Relaxed structures from a DFT study of the aqueous cleavage of the Zr-N bond of Zr(OH)3-NHZr(OH)3 (a cluster model of the oxidised surface of a nitride of Zr) by HCl; 3 further explicit waters, its parts already together

They can include metastable forms and fragments. Learned potentials proposed many of the starting structures.

The reactants' complex (1 Cl, 14 H, 1 N, 9 O and 2 Zr atoms, singlet), relaxed in B3LYP-D4 in a continuum of water:
27
pbc="F F F"
O 2.211 -1.933 0.551
Zr 2.192 -0.016 0.051
O 1.697 0.696 1.886
O 3.927 0.217 -0.884
N 0.402 -0.356 -1.191
Zr -1.692 0.33 -0.412
O -2.291 0.532 -2.293
O -0.921 2.193 -0.087
O -3.479 0.371 0.467
Cl -0.368 -3.243 1.891
O 1.659 2.148 -0.551
O -0.836 -0.163 1.679
O -1.911 -1.977 -0.432
H 1.477 -2.434 0.969
H 1.834 1.626 2.124
H 4.532 0.972 -0.848
H 0.337 -1.344 -1.454
H -1.876 0.526 -3.165
H -1.072 2.65 0.754
H -3.913 -0.028 1.232
H 0.672 2.303 -0.406
H 0.496 0.155 -2.076
H 1.857 2.421 -1.46
H -0.719 -1.125 1.881
H 0.044 0.251 1.895
H -2.832 -2.284 -0.394
H -1.426 -2.489 0.272

The products' complex (1 Cl, 14 H, 1 N, 9 O and 2 Zr atoms, singlet), relaxed in B3LYP-D4 in a continuum of water:
27
pbc="F F F"
O -2.343 -1.547 -2.392
Zr -0.676 -1.3 -1.334
O 0.477 -2.627 -2.313
O -0.063 0.466 -1.991
N -1.46 -3.109 0.051
Zr 1.106 2.566 0.938
O -0.895 2.126 1.143
O 2.262 3.47 2.302
O 1.822 2.169 -0.883
Cl 0.274 4.922 0.267
O -1.644 -0.211 0.392
O 0.994 -1.371 0.22
O 1.531 0.691 1.674
H -3.04 -2.208 -2.495
H 1.407 -2.835 -2.151
H 0.633 1.09 -1.688
H -0.833 -3.309 0.835
H -1.564 2.81 0.994
H 2.175 4.389 2.589
H 2.582 2.543 -1.351
H -1.356 0.728 0.68
H -2.39 -2.96 0.451
H -1.957 -0.66 1.191
H 1.211 -0.564 0.802
H 1.836 -1.771 -0.042
H -1.52 -3.97 -0.5
H 1.431 0.474 2.613

An intermediate (1 Cl, 14 H, 1 N, 9 O and 2 Zr atoms, singlet), relaxed in B3LYP-D4 in a continuum of water:
27
pbc="F F F"
O 1.252 3.264 -1.588
Zr 1.321 1.709 -0.309
O 1.666 2.746 1.376
O 3.155 0.919 -0.52
N 0.539 -0.065 0.916
Zr -0.704 -1.829 0.25
O 0.273 -3.104 1.434
O 0.358 -2.029 -1.459
O -2.064 -0.364 -0.309
Cl -2.497 -3.573 -0.366
O -0.949 1.938 -0.357
O 0.88 0.425 -2.215
O -1.877 -1.52 2.268
H 0.531 3.709 -2.053
H 1.624 3.7 1.524
H 3.454 0.305 -1.205
H 1.388 -0.446 1.348
H 0.209 -3.46 2.329
H 1.042 -2.694 -1.628
H -3.004 -0.359 -0.086
H -1.315 2.495 -1.061
H 0.02 0.356 1.695
H -1.476 1.062 -0.358
H 0.71 -0.547 -2.032
H 0.14 0.73 -2.761
H -1.913 -2.244 2.914
H -2.762 -1.122 2.253

A reactant or product on its own (1 Cl, 3 H, 3 O and 1 Zr atoms, singlet), relaxed in B3LYP-D4 in a continuum of water:
8
pbc="F F F"
O -0.215 -1.807 -0.508
Zr -0.263 0.1 -0.061
O 1.003 1.126 -1.15
O 0.048 0.388 1.852
Cl -2.517 0.902 -0.579
H 0.212 -2.261 -1.25
H 1.641 1.805 -0.88
H 0.091 -0.254 2.577
